Relaxed structures: F-43m GaSb(110) on P-43m Cu3TaS4(110)

3 cells of GaSb(110) on 2 of Cu3TaS4(110), with [1-1-2] along [1-10]; the film is strained by +3.0% and +3.0% in the plane and −1.4% along its normal. The learned potential PET-MAD placed the film on the substrate, for up to three pairs of terminations. DFT then relaxed up to 6 Å on each side of the interface, with the rest of the substrate held and the rest of the film rigid, and the same atoms of each slab alone.

The interface (30 Cu, 33 Ga, 40 S, 33 Sb and 10 Ta atoms), relaxed in r2SCAN+rVV10:
146
Lattice="0 7.7047 0 -10.8961 0 0 0 0 56" pbc="T T F"
S -6.725 4.212 6.821
S -1.277 4.212 6.821
Cu -7.927 6 7.272
Cu -2.478 6 7.272
Ta -8.155 3.852 8.636
Ta -2.707 3.852 8.636
S -9.53 2.035 8.68
S -4.082 2.035 8.68
Cu -10.88 3.923 8.735
Cu -5.432 3.923 8.735
S -9.494 5.798 8.822
S -4.046 5.798 8.822
Cu -8.243 1.918 10.597
Cu -2.795 1.918 10.597
S -6.86 3.804 10.552
S -1.412 3.804 10.552
Cu -8.118 5.724 10.673
Cu -2.67 5.724 10.673
S -6.843 7.703 10.671
S -1.395 7.703 10.671
Ta -8.172 0 12.551
Cu -5.448 0 12.551
Ta -2.724 0 12.551
Cu 0 0 12.551
S -9.505 1.885 12.551
S -4.057 1.885 12.551
S -9.505 5.819 12.551
S -4.057 5.819 12.551
S -6.839 0 14.437
S -1.391 0 14.437
Cu -8.172 1.926 14.477
Cu -2.724 1.926 14.477
S -6.839 3.852 14.518
S -1.391 3.852 14.518
Cu -8.172 5.779 14.477
Cu -2.724 5.779 14.477
S -9.505 1.967 16.403
S -4.057 1.967 16.403
Ta -8.172 3.852 16.403
Cu -5.448 3.852 16.403
Ta -2.724 3.852 16.403
Cu 0 3.852 16.403
S -9.505 5.738 16.403
S -4.057 5.738 16.403
Cu -8.172 1.926 18.329
Cu -2.724 1.926 18.329
S -6.839 3.852 18.289
S -1.391 3.852 18.289
Cu -8.172 5.779 18.329
Cu -2.724 5.779 18.329
S -6.839 0 18.37
S -1.391 0 18.37
Ta -8.172 0 20.256
Cu -5.448 0 20.256
Ta -2.724 0 20.256
Cu 0 0 20.256
S -9.505 1.885 20.256
S -4.057 1.885 20.256
S -9.505 5.819 20.256
S -4.057 5.819 20.256
Cu -2.523 5.683 22.126
S -1.369 7.7 22.125
S -6.864 0.006 22.151
Cu -2.787 1.9 22.155
S -6.931 3.952 22.226
Cu -8.299 5.788 22.202
Cu -8.166 1.967 22.254
S -1.308 3.693 22.25
S -4.275 2.109 23.922
Cu -5.357 4.198 23.901
S -9.714 5.689 24.024
Cu -10.835 3.601 24.143
Ta -2.695 3.722 24.107
S -3.691 5.817 24.111
Ta -8.097 4.015 24.238
S -9.219 2.005 24.298
S -6.519 5.055 25.711
Cu -2.359 5.622 25.929
Cu -8.638 6.042 26.006
S -1.447 3.528 26.061
Sb -5.314 1.707 27.359
Sb -1.607 7.204 27.649
Sb -9.036 4.161 27.703
Ga -2.681 1.968 27.804
Ga -6.369 4.072 27.925
Ga -9.919 6.807 28.006
Ga -6.101 0.684 29.676
Sb -5.306 5.794 29.705
Sb -8.844 0.746 29.772
Ga -2.61 5.897 29.776
Sb -1.755 3.332 29.871
Ga -10.008 3.228 29.979
Sb -5.326 1.948 31.902
Ga -6.175 4.523 31.884
Ga -9.858 7.101 31.901
Sb -1.671 7.142 31.928
Ga -2.649 1.955 31.96
Sb -8.901 4.564 31.958
Sb -8.934 0.699 34.048
Ga -6.229 0.673 34.048
Ga -9.861 3.241 34.048
Sb -1.67 3.267 34.048
Sb -5.302 5.835 34.048
Ga -2.596 5.809 34.048
Sb -5.302 1.983 36.178
Ga -2.596 1.957 36.178
Ga -6.229 4.525 36.178
Sb -8.934 4.551 36.178
Ga -9.861 7.093 36.178
Sb -1.67 7.119 36.178
Sb -8.934 0.699 38.308
Ga -6.229 0.673 38.307
Ga -9.861 3.241 38.307
Sb -1.67 3.267 38.308
Sb -5.302 5.835 38.308
Ga -2.596 5.809 38.307
Sb -5.302 1.983 40.438
Ga -2.596 1.957 40.437
Ga -6.229 4.525 40.437
Sb -8.934 4.551 40.438
Ga -9.861 7.093 40.437
Sb -1.67 7.119 40.438
Sb -8.934 0.699 42.568
Ga -6.229 0.673 42.567
Ga -9.861 3.241 42.567
Sb -1.67 3.267 42.568
Sb -5.302 5.835 42.568
Ga -2.596 5.809 42.567
Sb -5.316 1.967 44.709
Ga -2.605 1.95 44.694
Sb -8.948 4.535 44.709
Ga -6.237 4.519 44.694
Ga -9.869 7.087 44.694
Sb -1.684 7.104 44.709
Sb -8.922 0.72 46.814
Sb -1.658 3.288 46.814
Sb -5.29 5.857 46.814
Ga -6.218 0.69 46.902
Ga -9.85 3.259 46.902
Ga -2.586 5.827 46.902
Ga -2.856 1.588 48.427
Ga -6.488 4.157 48.427
Ga -10.12 6.725 48.427
Sb -5.405 1.836 49.173
Sb -9.037 4.404 49.173
Sb -1.773 6.972 49.173

The strained slab of F-43m GaSb(110) alone (33 Ga and 33 Sb atoms), relaxed in r2SCAN+rVV10:
66
Lattice="0 7.7047 0 -10.8961 0 0 0 0 35.84" pbc="T T F"
Sb -5.395 1.834 7.078
Sb -9.027 4.402 7.078
Sb -1.763 6.971 7.079
Ga -2.849 1.583 7.818
Ga -6.481 4.151 7.817
Ga -10.113 6.718 7.818
Ga -6.211 0.686 9.349
Ga -9.843 3.254 9.349
Ga -2.578 5.822 9.35
Sb -8.911 0.718 9.422
Sb -1.646 3.286 9.421
Sb -5.278 5.855 9.421
Ga -2.598 1.935 11.537
Sb -5.307 1.953 11.521
Sb -8.939 4.521 11.521
Ga -6.23 4.504 11.537
Ga -9.862 7.072 11.537
Sb -1.675 7.09 11.521
Sb -8.932 0.681 13.659
Ga -6.227 0.655 13.659
Ga -9.859 3.223 13.659
Sb -1.668 3.249 13.659
Sb -5.3 5.817 13.659
Ga -2.595 5.791 13.659
Ga -2.595 1.939 15.789
Sb -5.3 1.965 15.789
Sb -8.932 4.533 15.789
Ga -6.227 4.507 15.789
Ga -9.859 7.075 15.789
Sb -1.668 7.101 15.789
Sb -8.932 0.681 17.919
Ga -6.227 0.655 17.919
Ga -9.859 3.223 17.919
Sb -1.668 3.249 17.919
Sb -5.3 5.817 17.919
Ga -2.595 5.791 17.919
Ga -2.595 1.939 20.049
Sb -5.3 1.965 20.049
Sb -8.932 4.533 20.049
Ga -6.227 4.507 20.049
Ga -9.859 7.075 20.049
Sb -1.668 7.101 20.049
Sb -8.932 0.681 22.179
Ga -6.227 0.655 22.179
Ga -9.859 3.223 22.179
Sb -1.668 3.249 22.179
Sb -5.3 5.817 22.179
Ga -2.595 5.791 22.179
Sb -5.314 1.949 24.321
Ga -2.603 1.932 24.305
Sb -8.947 4.517 24.321
Ga -6.236 4.501 24.305
Ga -9.868 7.069 24.305
Sb -1.682 7.086 24.321
Sb -8.92 0.702 26.425
Sb -1.656 3.271 26.425
Sb -5.288 5.839 26.425
Ga -6.216 0.672 26.513
Ga -9.848 3.241 26.513
Ga -2.584 5.809 26.513
Ga -2.854 1.57 28.038
Ga -6.486 4.139 28.038
Ga -10.118 6.707 28.038
Sb -5.403 1.818 28.785
Sb -9.035 4.386 28.785
Sb -1.771 6.954 28.785
